Relaxed crystal structures

CaReF6 (R-3), relaxed in r2SCAN:
{"group": "R-3", "cell": {"a": 5.567, "c": 14.751}, "sites": [["Ca", "3a", 0, 0, 0], ["Re", "3b", 0, 0, 0.5], ["F", "18f", -0.0499, 0.2577, 0.4227]]}

KCaCuF6 (R-3m), relaxed in r2SCAN:
{"group": "R-3m", "cell": {"a": 5.811, "c": 28.714}, "sites": [["K", "6c", 0, 0, 0.1222], ["Ca", "3a", 0, 0, 0], ["Ca", "3b", 0, 0, 0.5], ["Cu", "6c", 0, 0, 0.2495], ["F", "18h", 0.1489, 0.8511, 0.208], ["F", "18h", 0.158, 0.842, 0.7163]]}

CaAgCuF6 (R-3), relaxed in r2SCAN:
{"group": "R-3", "cell": {"a": 5.703, "c": 27.994}, "sites": [["Ca", "3a", 0, 0, 0], ["Ca", "3b", 0, 0, 0.5], ["Cu", "6c", 0, 0, 0.2486], ["Ag", "6c", 0, 0, 0.1193], ["F", "18f", -0.0853, 0.2303, 0.2829], ["F", "18f", 0.0585, -0.2317, 0.2066]]}

CaAgCuF6 (R-3), relaxed in r2SCAN:
{"group": "R-3", "cell": {"a": 5.779, "c": 27.419}, "sites": [["Ag", "3a", 0, 0, 0], ["Ag", "3b", 0, 0, 0.5], ["Cu", "6c", 0, 0, 0.2454], ["Ca", "6c", 0, 0, 0.1191], ["F", "18f", -0.0902, 0.245, 0.2757], ["F", "18f", 0.0314, -0.2421, 0.1996]]}

LiCaCuF6 (R-3), relaxed in r2SCAN:
{"group": "R-3", "cell": {"a": 5.427, "c": 25.995}, "sites": [["Li", "3a", 0, 0, 0], ["Li", "3b", 0, 0, 0.5], ["Cu", "6c", 0, 0, 0.25], ["Ca", "6c", 0, 0, 0.1183], ["F", "18f", -0.1006, 0.241, 0.2828], ["F", "18f", 0.0734, -0.2309, 0.2026]]}

K2LiCuF6 (Fm-3m), relaxed in r2SCAN:
{"group": "Fm-3m", "cell": {"a": 7.898}, "sites": [["Cu", "4a", 0, 0, 0], ["Li", "4b", 0.5, 0.5, 0.5], ["K", "8c", 0.25, 0.25, 0.25], ["F", "24e", 0.2401, 0, 0]]}

CaHgPdF6 (R-3), relaxed in r2SCAN:
{"group": "R-3", "cell": {"a": 6.074, "c": 27.367}, "sites": [["Hg", "3a", 0, 0, 0], ["Hg", "3b", 0, 0, 0.5], ["Pd", "6c", 0, 0, 0.2479], ["Ca", "6c", 0, 0, 0.1224], ["F", "18f", -0.0884, 0.2871, 0.2737], ["F", "18f", 0.0245, -0.2635, 0.1971]]}

CaCuHgF7 (R-3), relaxed in r2SCAN:
{"group": "R-3", "cell": {"a": 6.096, "c": 27.936}, "sites": [["Cu", "6c", 0, 0, 0.0823], ["Ca", "6c", 0, 0, 0.1948], ["Hg", "6c", 0, 0, 0.3471], ["F", "6c", 0, 0, 0.2727], ["F", "18f", 0.2127, 0.2865, 0.0453], ["F", "18f", 0.2569, 0.0363, 0.1263]]}

K2CaPdF6 (R-3), relaxed in r2SCAN:
{"group": "R-3", "cell": {"a": 6.159, "c": 14.63}, "sites": [["Ca", "3a", 0, 0, 0], ["Pd", "3b", 0, 0, 0.5], ["K", "6c", 0, 0, 0.2534], ["F", "18f", -0.0965, 0.2323, 0.4172]]}

K2CaPdF6 (R-3), relaxed in HSE06:
{"group": "R-3", "cell": {"a": 6.174, "c": 14.832}, "sites": [["Ca", "3a", 0, 0, 0], ["Pd", "3b", 0, 0, 0.5], ["K", "6c", 0, 0, 0.2523], ["F", "18f", -0.0978, 0.2301, 0.4172]]}

KAgCaF6 (R-3), relaxed in r2SCAN:
{"group": "R-3", "cell": {"a": 6.044, "c": 29.357}, "sites": [["Ca", "3a", 0, 0, 0], ["Ca", "3b", 0, 0, 0.5], ["Ag", "6c", 0, 0, 0.2496], ["K", "6c", 0, 0, 0.1228], ["F", "18f", -0.1225, 0.2141, 0.2845], ["F", "18f", 0.1011, -0.205, 0.2049]]}

CaAgFeF6 (R-3), relaxed in r2SCAN:
{"group": "R-3", "cell": {"a": 5.858, "c": 28.131}, "sites": [["Ag", "3a", 0, 0, 0], ["Ag", "3b", 0, 0, 0.5], ["Fe", "6c", 0, 0, 0.2463], ["Ca", "6c", 0, 0, 0.1233], ["F", "18f", -0.0852, 0.2477, 0.2726], ["F", "18f", 0.0193, -0.2429, 0.1983]]}

LiCaCuF6 (P-31c), relaxed in r2SCAN:
{"group": "P-31c", "cell": {"a": 5.041, "c": 9.774}, "sites": [["Ca", "2b", 0, 0, 0], ["Li", "2c", "1/3", "2/3", 0.25], ["Cu", "2d", "2/3", "1/3", 0.25], ["F", "12i", 0.3674, 0.0165, 0.1406]]}
